Relaxed structures: Fm-3m Ir(100) on I41md NbAs(001)

8 cells of Ir(100) on 5 of NbAs(001), with [010] along [2-10]; the film is strained by +0.8% and +0.8% in the plane and −0.5% along its normal. The learned potential PET-MAD placed the film on the substrate, for up to three pairs of terminations. DFT then relaxed up to 6 Å on each side of the interface, with the rest of the substrate held and the rest of the film rigid, and the same atoms of each slab alone.

The interface (As20Ir56Nb20), relaxed in r2SCAN+rVV10:
96
Lattice="3.4535 6.9071 0 -6.9071 3.4535 0 0 0 38.4" pbc="T T F"
As -1.729 1.72 7.592
As -5.183 5.173 7.592
As -1.729 5.173 7.592
As 1.724 5.173 7.592
As -1.729 8.627 7.592
Nb -3.453 3.447 8.516
Nb 0 3.447 8.516
Nb -3.453 6.901 8.516
Nb 0 6.901 8.516
Nb -3.453 10.354 8.516
As 0.001 1.72 10.515
As -3.453 5.173 10.515
As 0.001 5.173 10.515
As -3.453 8.627 10.515
As 0.001 8.627 10.515
Nb -5.179 3.448 11.488
Nb -1.725 3.448 11.488
Nb -5.179 6.902 11.488
Nb -1.725 6.902 11.488
Nb 1.728 6.902 11.488
As -3.455 3.444 13.445
As 0.001 3.449 13.442
As -3.45 6.906 13.445
As 0.005 6.901 13.445
As 3.451 6.903 13.445
Nb -1.731 1.729 14.413
Nb -5.181 5.177 14.393
Nb -1.725 5.174 14.393
Nb 1.734 5.169 14.412
Nb -1.725 8.628 14.412
As 1.682 3.424 16.379
As -5.214 3.461 16.374
As -1.681 3.476 16.38
As -1.692 6.887 16.375
As 1.729 6.902 16.373
Nb -0.032 1.665 17.347
Nb -3.457 5.174 17.35
Nb 0.036 5.233 17.346
Nb -3.476 1.804 17.416
Nb -3.428 8.547 17.413
Ir -5.609 2.996 19.438
Ir -1.267 7.362 19.448
Ir -2.126 1.282 19.554
Ir -3.028 3.902 19.582
Ir 2.154 5.625 19.556
Ir -3.85 6.46 19.583
Ir 0.469 2.189 19.674
Ir -0.441 4.717 19.677
Ir -0.391 0.415 21.422
Ir -3.882 2.135 21.387
Ir -1.302 2.978 21.443
Ir 1.332 3.927 21.444
Ir -4.713 4.741 21.436
Ir -2.167 5.618 21.438
Ir 0.418 6.493 21.422
Ir -2.997 8.227 21.387
Ir -2.147 1.284 23.345
Ir 0.454 2.165 23.337
Ir -5.584 3.018 23.348
Ir -3.006 3.87 23.34
Ir -0.425 4.742 23.336
Ir 2.175 5.623 23.346
Ir -3.872 6.49 23.34
Ir -1.294 7.343 23.348
Ir -0.417 0.432 25.237
Ir -3.871 2.158 25.237
Ir -1.281 3.022 25.237
Ir 1.309 3.885 25.237
Ir -4.734 4.748 25.237
Ir -2.144 5.612 25.237
Ir 0.446 6.475 25.237
Ir -3.008 8.202 25.237
Ir -2.143 1.294 27.159
Ir 0.447 2.158 27.159
Ir -5.597 3.021 27.159
Ir -3.007 3.885 27.159
Ir -0.416 4.748 27.159
Ir 2.174 5.611 27.159
Ir -3.87 6.475 27.159
Ir -1.28 7.338 27.159
Ir -0.414 0.429 29.078
Ir -3.867 2.156 29.078
Ir -1.277 3.019 29.078
Ir 1.313 3.883 29.078
Ir -4.731 4.746 29.078
Ir -2.141 5.61 29.078
Ir 0.449 6.473 29.078
Ir -3.004 8.2 29.078
Ir -2.137 1.291 30.887
Ir 0.453 2.154 30.887
Ir -5.591 3.018 30.887
Ir -3.001 3.881 30.887
Ir -0.41 4.745 30.887
Ir 2.18 5.608 30.887
Ir -3.864 6.471 30.887
Ir -1.274 7.335 30.887

The strained slab of Fm-3m Ir(100) alone (Ir56), relaxed in r2SCAN+rVV10:
56
Lattice="3.4535 6.9071 0 -6.9071 3.4535 0 0 0 25.6" pbc="T T F"
Ir -2.148 1.296 7.176
Ir 0.442 2.159 7.176
Ir -5.601 3.023 7.176
Ir -3.011 3.886 7.176
Ir -0.421 4.75 7.176
Ir 2.169 5.613 7.176
Ir -3.875 6.476 7.176
Ir -1.284 7.34 7.176
Ir -0.421 0.433 8.97
Ir -3.875 2.16 8.97
Ir -1.285 3.023 8.97
Ir 1.306 3.886 8.97
Ir -4.738 4.75 8.97
Ir -2.148 5.613 8.97
Ir 0.442 6.476 8.97
Ir -3.011 8.203 8.97
Ir -2.148 1.296 10.919
Ir 0.442 2.159 10.919
Ir -5.601 3.023 10.919
Ir -3.011 3.886 10.919
Ir -0.421 4.75 10.919
Ir 2.169 5.613 10.919
Ir -3.875 6.476 10.919
Ir -1.284 7.34 10.919
Ir -0.421 0.433 12.799
Ir -3.874 2.159 12.799
Ir -1.284 3.023 12.799
Ir 1.306 3.886 12.799
Ir -4.738 4.75 12.799
Ir -2.148 5.613 12.799
Ir 0.442 6.476 12.799
Ir -3.011 8.203 12.799
Ir -2.147 1.296 14.721
Ir 0.443 2.159 14.721
Ir -5.6 3.022 14.721
Ir -3.01 3.886 14.721
Ir -0.42 4.749 14.721
Ir 2.17 5.612 14.721
Ir -3.873 6.476 14.721
Ir -1.283 7.339 14.721
Ir -0.417 0.43 16.64
Ir -3.871 2.157 16.64
Ir -1.281 3.021 16.64
Ir 1.309 3.884 16.64
Ir -4.734 4.747 16.64
Ir -2.144 5.611 16.64
Ir 0.446 6.474 16.64
Ir -3.008 8.201 16.64
Ir -2.141 1.292 18.449
Ir 0.449 2.155 18.449
Ir -5.594 3.019 18.449
Ir -3.004 3.882 18.449
Ir -0.414 4.746 18.449
Ir 2.176 5.609 18.449
Ir -3.868 6.472 18.449
Ir -1.277 7.336 18.449
